Relaxed structures: P3121 BeF2(10-10) on R-3c Ga2O3(10-11)

2 cells of BeF2(10-10) on 2 of Ga2O3(10-11), with [0001] along [1-210]; the film is strained by +1.9% and −2.1% in the plane and +0.3% along its normal. The learned potential PET-MAD placed the film on the substrate, for up to three pairs of terminations. DFT then relaxed up to 6 Å on each side of the interface, with the rest of the substrate held and the rest of the film rigid, and the same atoms of each slab alone.

The interface (30 Be, 60 F, 36 Ga and 54 O atoms), relaxed in r2SCAN+rVV10:
180
Lattice="4.9855 0 0 0 9.3991 0 0 0 51.84" pbc="T T F"
O 1.039 4.528 6.58
O 3.531 9.228 6.58
Ga 2.547 3.928 7.324
Ga 0.054 8.627 7.324
O 3.785 2.564 7.432
O 1.293 7.264 7.432
Ga 2.792 0.969 7.788
Ga 0.299 5.668 7.788
O 0.962 0.725 8.071
O 3.454 5.424 8.071
O 1.707 3.15 8.887
O 4.2 7.849 8.887
Ga 0.027 2.318 8.986
Ga 2.52 7.018 8.986
O 3.581 0.952 9.551
O 1.088 5.652 9.551
Ga 2.489 4.293 10.134
Ga 4.981 8.993 10.134
O 4.247 3.575 10.326
O 1.755 8.275 10.326
O 0.776 1.322 10.793
O 3.269 6.022 10.793
Ga 2.5 0.604 11.149
Ga 0.008 5.304 11.149
O 1.485 3.942 11.669
O 3.978 8.642 11.669
Ga 0 2.582 12.043
Ga 2.493 7.282 12.043
O 3.249 1.837 12.419
O 0.756 6.537 12.419
O 4.229 4.328 12.858
O 1.736 9.028 12.858
Ga 2.493 3.583 13.233
Ga 0 8.283 13.233
O 0.98 2.238 13.666
O 3.473 6.938 13.666
Ga 2.493 0.894 14.098
Ga 0 5.593 14.098
O 4.229 0.149 14.474
O 1.736 4.848 14.474
O 3.249 2.64 14.913
O 0.756 7.339 14.913
Ga 0 1.895 15.288
Ga 2.493 6.594 15.288
O 1.513 0.55 15.721
O 4.005 5.249 15.721
Ga 2.493 3.905 16.153
Ga 0 8.604 16.153
O 0.756 3.159 16.529
O 3.249 7.859 16.529
O 4.229 0.951 16.968
O 1.736 5.65 16.968
Ga 2.493 0.206 17.343
Ga 0 4.905 17.343
O 3.473 3.561 17.776
O 0.98 8.26 17.776
Ga 0 2.216 18.208
Ga 2.493 6.915 18.208
O 1.736 1.471 18.584
O 4.229 6.17 18.584
O 0.756 3.962 19.023
O 3.249 8.661 19.023
Ga 2.511 3.247 19.427
Ga 4.971 7.894 19.381
O 3.985 1.884 19.796
O 1.518 6.552 19.829
Ga 2.448 0.537 20.211
Ga 0.034 5.192 20.324
O 0.745 9.147 20.626
O 3.303 4.466 20.705
O 1.671 2.268 21.059
O 4.257 6.907 21.095
Ga 4.936 1.485 21.4
Ga 2.512 6.245 21.421
O 3.45 0.133 21.752
O 1.163 4.931 21.978
Ga 0.036 8.196 22.322
Ga 2.431 3.404 22.43
O 4.037 2.557 22.667
O 1.74 7.446 22.738
O 0.736 0.52 23.161
O 3.674 5.161 23.44
Ga 2.536 9.247 23.358
Ga 0.45 4.79 23.785
O 3.949 7.995 23.815
O 1.263 3.139 23.924
Ga 4.74 1.811 24.241
Ga 2.985 6.576 24.398
O 3.094 0.879 24.819
O 1.474 5.774 25.06
F 4.119 3.191 25.505
F 1.349 8.523 25.85
Be 2.132 0.562 26.028
F 0.733 1.515 26.139
F 3.956 6.995 26.056
Be 1.685 5.335 26.602
Be 0.037 2.882 26.713
Be 0.251 7.632 26.694
F 1.076 3.949 26.798
F 3.078 5.051 27.32
F 0.997 6.472 27.4
F 2.704 0.622 27.454
F 4.729 8.596 27.8
F 4.281 2.905 28.045
Be 3.425 4.148 28.525
Be 3.455 9.136 28.493
F 2.515 8.014 28.998
F 2.161 3.516 29.128
F 4.14 4.996 29.607
F 3.925 0.547 29.72
F 1.262 1.415 30.156
F 1.34 6.057 30.204
Be 1.878 7.505 30.318
Be 1.78 2.835 30.448
Be 0.15 0.483 30.688
Be 0.213 5.128 30.737
F 0.718 8.444 30.77
F 0.696 3.707 31.1
F 2.994 2.806 31.392
F 2.994 7.505 31.392
F 4.659 1.014 32.062
F 4.659 5.714 32.062
Be 3.502 1.919 32.545
Be 3.502 6.619 32.545
F 2.353 1.001 33.027
F 2.353 5.701 33.027
F 4.002 2.804 33.704
F 4.002 7.504 33.704
F 1.298 3.725 34.171
F 1.298 8.425 34.171
Be 1.834 0.457 34.372
Be 1.834 5.156 34.372
Be 0.18 2.809 34.726
Be 0.18 7.509 34.726
F 0.713 1.375 34.92
F 0.713 6.074 34.92
F 2.994 0.456 35.4
F 2.994 5.155 35.4
F 4.659 3.364 36.071
F 4.659 8.064 36.071
Be 3.502 4.269 36.554
Be 3.502 8.968 36.554
F 2.353 3.351 37.035
F 2.353 8.05 37.035
F 4.002 0.455 37.712
F 4.002 5.154 37.712
F 1.298 1.375 38.18
F 1.298 6.075 38.18
Be 1.834 2.807 38.381
Be 1.834 7.506 38.381
Be 0.18 0.459 38.734
Be 0.18 5.159 38.734
F 0.713 3.724 38.928
F 0.713 8.424 38.928
F 2.994 2.806 39.409
F 2.994 7.505 39.409
F 4.65 1.007 40.084
F 4.65 5.706 40.084
Be 3.51 1.933 40.568
Be 3.51 6.633 40.568
F 2.353 1.045 41.091
F 2.353 5.744 41.091
F 4.032 2.845 41.701
F 4.032 7.545 41.701
F 1.292 3.782 42.282
F 1.292 8.481 42.282
Be 1.819 0.525 42.437
Be 1.819 5.224 42.437
Be 0.165 2.849 42.78
Be 0.165 7.549 42.78
F 0.705 1.429 42.974
F 0.705 6.128 42.974
F 2.992 0.491 43.465
F 2.992 5.19 43.465
F 4.52 3.334 44.106
F 4.52 8.034 44.106
Be 3.217 4.016 44.41
Be 3.217 8.715 44.41
F 2.205 3.523 45.245
F 2.205 8.222 45.245

The strained slab of P3121 BeF2(10-10) alone (30 Be and 60 F atoms), relaxed in r2SCAN+rVV10:
90
Lattice="4.9855 0 0 0 9.3991 0 0 0 33.6" pbc="T T F"
F 4.211 3.863 6.887
F 1.602 4.722 7.314
F 3.612 6.928 7.361
F 0.347 9.205 7.465
Be 0.39 3.781 7.725
F 1.052 2.254 7.816
Be 2.349 5.958 7.875
Be 1.301 0.831 8.015
F 1.165 6.985 8.046
Be 4.81 7.708 7.999
F 2.509 0.439 8.841
F 2.855 5.505 9.245
F 4.908 3.98 9.278
F 4.372 8.152 9.424
Be 3.61 4.408 10.004
Be 3.272 9.047 10.02
F 2.634 3.241 10.444
F 2.194 8.155 10.599
F 3.964 0.516 11.116
F 3.972 5.13 11.323
F 1.284 1.396 11.61
F 1.27 6.125 11.693
Be 1.939 2.816 11.769
Be 1.779 7.54 11.942
Be 0.145 0.499 12.192
Be 0.201 5.162 12.236
F 0.813 3.748 12.284
F 0.651 8.463 12.468
F 2.993 2.806 12.905
F 2.993 7.506 12.905
F 4.658 1.015 13.576
F 4.658 5.715 13.576
Be 3.501 1.92 14.059
Be 3.501 6.619 14.059
F 2.352 1.002 14.54
F 2.352 5.701 14.54
F 4.001 2.805 15.217
F 4.001 7.505 15.217
F 1.297 3.726 15.685
F 1.297 8.425 15.685
Be 1.833 0.457 15.886
Be 1.833 5.157 15.886
Be 0.179 2.81 16.239
Be 0.179 7.51 16.239
F 0.712 1.375 16.433
F 0.712 6.075 16.433
F 2.993 0.457 16.914
F 2.993 5.156 16.914
F 4.658 3.365 17.584
F 4.658 8.065 17.584
Be 3.501 4.269 18.068
Be 3.501 8.969 18.068
F 2.352 3.352 18.549
F 2.352 8.051 18.549
F 4.001 0.455 19.226
F 4.001 5.155 19.226
F 1.297 1.376 19.694
F 1.297 6.075 19.694
Be 1.833 2.807 19.894
Be 1.833 7.507 19.894
Be 0.179 0.46 20.248
Be 0.179 5.16 20.248
F 0.712 3.725 20.442
F 0.712 8.425 20.442
F 2.993 2.806 20.922
F 2.993 7.506 20.922
F 4.649 1.008 21.598
F 4.649 5.707 21.598
Be 3.509 1.934 22.081
Be 3.509 6.633 22.081
F 2.352 1.045 22.605
F 2.352 5.745 22.605
F 4.031 2.846 23.215
F 4.031 7.545 23.215
F 1.291 3.783 23.796
F 1.291 8.482 23.796
Be 1.818 0.525 23.951
Be 1.818 5.225 23.951
Be 0.164 2.85 24.294
Be 0.164 7.549 24.294
F 0.704 1.429 24.487
F 0.704 6.129 24.487
F 2.991 0.491 24.979
F 2.991 5.191 24.979
F 4.519 3.335 25.62
F 4.519 8.035 25.62
Be 3.216 4.016 25.923
Be 3.216 8.716 25.923
F 2.204 3.523 26.759
F 2.204 8.223 26.759

The interface (30 Be, 60 F, 36 Ga and 54 O atoms), relaxed in r2SCAN+rVV10:
180
Lattice="4.9855 0 0 0 9.3991 0 0 0 51.84" pbc="T T F"
O 1.039 4.528 6.623
O 3.531 9.228 6.623
Ga 2.547 3.928 7.366
Ga 0.054 8.627 7.366
O 3.785 2.564 7.474
O 1.293 7.264 7.474
Ga 2.792 0.969 7.83
Ga 0.299 5.668 7.83
O 0.962 0.725 8.114
O 3.454 5.424 8.114
O 1.707 3.15 8.929
O 4.2 7.849 8.929
Ga 0.027 2.318 9.028
Ga 2.52 7.018 9.028
O 3.581 0.952 9.593
O 1.088 5.652 9.593
Ga 2.489 4.293 10.177
Ga 4.981 8.993 10.177
O 4.247 3.575 10.368
O 1.755 8.275 10.368
O 0.776 1.322 10.835
O 3.269 6.022 10.835
Ga 2.5 0.604 11.191
Ga 0.008 5.304 11.191
O 1.485 3.942 11.712
O 3.978 8.642 11.712
Ga 0 2.582 12.085
Ga 2.493 7.282 12.085
O 3.249 1.837 12.461
O 0.756 6.537 12.461
O 4.229 4.328 12.9
O 1.736 9.028 12.9
Ga 2.493 3.583 13.275
Ga 0 8.283 13.275
O 0.98 2.238 13.708
O 3.473 6.938 13.708
Ga 2.493 0.894 14.14
Ga 0 5.593 14.14
O 4.229 0.149 14.516
O 1.736 4.848 14.516
O 3.249 2.64 14.955
O 0.756 7.339 14.955
Ga 0 1.895 15.33
Ga 2.493 6.594 15.33
O 1.513 0.55 15.763
O 4.005 5.249 15.763
Ga 2.493 3.905 16.196
Ga 0 8.604 16.196
O 0.756 3.159 16.571
O 3.249 7.859 16.571
O 4.229 0.951 17.01
O 1.736 5.65 17.01
Ga 2.493 0.206 17.385
Ga 0 4.905 17.385
O 3.473 3.561 17.818
O 0.98 8.26 17.818
Ga 0 2.216 18.251
Ga 2.493 6.915 18.251
O 1.736 1.471 18.626
O 4.229 6.17 18.626
O 0.756 3.962 19.065
O 3.249 8.661 19.065
Ga 4.976 7.902 19.43
Ga 2.501 3.22 19.459
O 3.997 1.874 19.844
O 1.494 6.545 19.832
Ga 2.473 0.519 20.288
Ga 0.026 5.182 20.364
O 3.286 4.468 20.717
O 0.756 9.154 20.653
O 1.73 2.26 21.118
O 4.242 6.924 21.16
Ga 4.982 1.506 21.431
Ga 2.488 6.202 21.375
O 3.506 0.153 21.867
O 1.107 4.883 21.987
Ga 0.023 8.207 22.413
Ga 2.499 3.462 22.481
O 4.128 2.594 22.723
O 1.729 7.4 22.657
O 0.834 0.485 23.145
O 3.545 5.138 23.387
Ga 2.654 0.126 23.538
Ga 0.316 4.723 23.819
O 1.318 3.149 23.974
O 3.854 8.056 24.018
Ga 2.718 6.633 24.123
Ga 4.969 1.81 24.311
O 3.239 1.273 24.907
O 1.301 5.907 24.926
F 0.837 0.764 25.64
F 0.029 4.193 25.912
Be 2.276 0.999 26.237
Be 1.281 5.056 26.291
F 2.562 4.245 26.716
F 2.765 9.043 26.81
F 1.176 6.097 27.434
F 1.706 1.762 27.534
F 4.186 2.525 27.784
F 3.976 7.196 27.875
Be 3.359 3.848 28.013
Be 3.506 8.638 28.102
F 4.739 0.163 28.337
Be 0.34 1.61 28.339
Be 0.053 6.246 28.462
F 4.382 4.866 28.603
F 2.307 3.768 29.158
F 2.498 8.642 29.28
F 0.67 6.839 29.744
F 0.653 2.013 29.798
Be 1.815 2.9 30.323
Be 1.865 7.666 30.307
F 2.96 1.988 30.808
F 2.957 6.685 30.799
F 1.314 3.792 31.481
F 1.314 8.491 31.481
F 4.018 0.013 31.949
F 4.018 4.712 31.949
Be 3.483 1.444 32.15
Be 3.483 6.144 32.15
Be 0.151 3.797 32.503
Be 0.151 8.496 32.503
F 4.603 2.362 32.697
F 4.603 7.062 32.697
F 2.323 1.443 33.178
F 2.323 6.143 33.178
F 0.657 4.352 33.848
F 0.657 9.051 33.848
Be 1.814 0.557 34.331
Be 1.814 5.256 34.331
F 2.964 4.338 34.813
F 2.964 9.038 34.813
F 1.314 1.442 35.49
F 1.314 6.141 35.49
F 4.018 2.363 35.957
F 4.018 7.062 35.957
Be 3.483 3.794 36.158
Be 3.483 8.493 36.158
Be 0.151 1.447 36.511
Be 0.151 6.146 36.511
F 4.603 0.012 36.705
F 4.603 4.712 36.705
F 2.323 3.793 37.186
F 2.323 8.493 37.186
F 0.657 2.002 37.856
F 0.657 6.702 37.856
Be 1.814 2.906 38.34
Be 1.814 7.606 38.34
F 2.964 1.988 38.821
F 2.964 6.688 38.821
F 1.314 3.792 39.498
F 1.314 8.491 39.498
F 4.018 0.013 39.966
F 4.018 4.712 39.966
Be 3.462 1.443 40.17
Be 3.462 6.142 40.17
Be 0.154 3.792 40.52
Be 0.154 8.492 40.52
F 4.574 2.367 40.736
F 4.574 7.066 40.736
F 2.28 1.46 41.178
F 2.28 6.16 41.178
F 0.719 4.3 41.863
F 0.719 8.999 41.863
Be 1.794 0.583 42.358
Be 1.794 5.283 42.358
F 3.023 4.612 42.961
F 3.023 9.312 42.961
F 1.135 1.494 43.448
F 1.135 6.193 43.448
Be 0.016 1.841 44.358
F 4.53 3.223 44.351
Be 0.016 6.54 44.358
F 4.53 7.923 44.351
Be 3.337 4.247 44.481
Be 3.337 8.947 44.481
F 4.133 0.843 45.019
F 4.133 5.543 45.019
F 2.171 3.805 45.202
F 2.171 8.504 45.202

The strained slab of P3121 BeF2(10-10) alone (30 Be and 60 F atoms), relaxed in r2SCAN+rVV10:
90
Lattice="4.9855 0 0 0 9.3991 0 0 0 33.6" pbc="T T F"
F 0.593 9.37 7.089
F 0.481 4.322 7.341
Be 1.586 0.406 7.971
Be 1.508 4.95 8.055
F 2.858 4.359 8.345
F 2.85 9.062 8.325
F 1.268 6.176 8.931
F 1.345 1.529 8.978
F 4.014 2.412 9.478
F 3.977 7.111 9.467
Be 3.471 8.551 9.64
Be 3.477 3.837 9.655
Be 0.16 1.514 9.986
Be 0.122 6.215 9.986
F 4.64 0.055 10.108
F 4.596 4.769 10.182
F 2.338 3.824 10.725
F 2.371 8.56 10.742
F 0.679 6.76 11.316
F 0.669 2.019 11.352
Be 1.826 2.914 11.861
Be 1.839 7.632 11.855
F 2.968 6.694 12.349
F 2.969 1.994 12.351
F 1.312 3.783 13.028
F 1.312 8.482 13.028
F 4.016 0.004 13.496
F 4.016 4.703 13.496
Be 3.48 1.435 13.696
Be 3.48 6.134 13.696
Be 0.148 3.787 14.05
Be 0.148 8.487 14.05
F 4.6 2.353 14.244
F 4.6 7.052 14.244
F 2.32 1.434 14.725
F 2.32 6.133 14.725
F 0.655 4.342 15.395
F 0.655 9.042 15.395
Be 1.812 0.547 15.878
Be 1.812 5.247 15.878
F 2.961 4.329 16.36
F 2.961 9.028 16.36
F 1.312 1.433 17.037
F 1.312 6.132 17.037
F 4.016 2.353 17.504
F 4.016 7.053 17.504
Be 3.48 3.785 17.705
Be 3.48 8.484 17.705
Be 0.148 1.438 18.058
Be 0.148 6.137 18.058
F 4.6 0.003 18.252
F 4.6 4.703 18.252
F 2.32 3.784 18.733
F 2.32 8.483 18.733
F 0.655 1.993 19.403
F 0.655 6.692 19.403
Be 1.812 2.897 19.887
Be 1.812 7.597 19.887
F 2.961 1.979 20.368
F 2.961 6.679 20.368
F 1.312 3.783 21.045
F 1.312 8.482 21.045
F 4.016 0.004 21.512
F 4.016 4.703 21.512
Be 3.459 1.434 21.717
Be 3.459 6.133 21.717
Be 0.152 3.783 22.067
Be 0.152 8.482 22.067
F 4.572 2.357 22.282
F 4.572 7.057 22.282
F 2.278 1.451 22.725
F 2.278 6.15 22.725
F 0.716 4.29 23.41
F 0.716 8.99 23.41
Be 1.791 0.574 23.905
Be 1.791 5.273 23.905
F 3.02 4.603 24.507
F 3.02 9.303 24.507
F 1.133 1.485 24.995
F 1.133 6.184 24.995
Be 0.013 1.831 25.905
F 4.528 3.214 25.898
Be 0.013 6.531 25.905
F 4.528 7.913 25.898
Be 3.334 4.238 26.028
Be 3.334 8.937 26.028
F 4.131 0.834 26.566
F 4.131 5.534 26.566
F 2.168 3.796 26.749
F 2.168 8.495 26.749
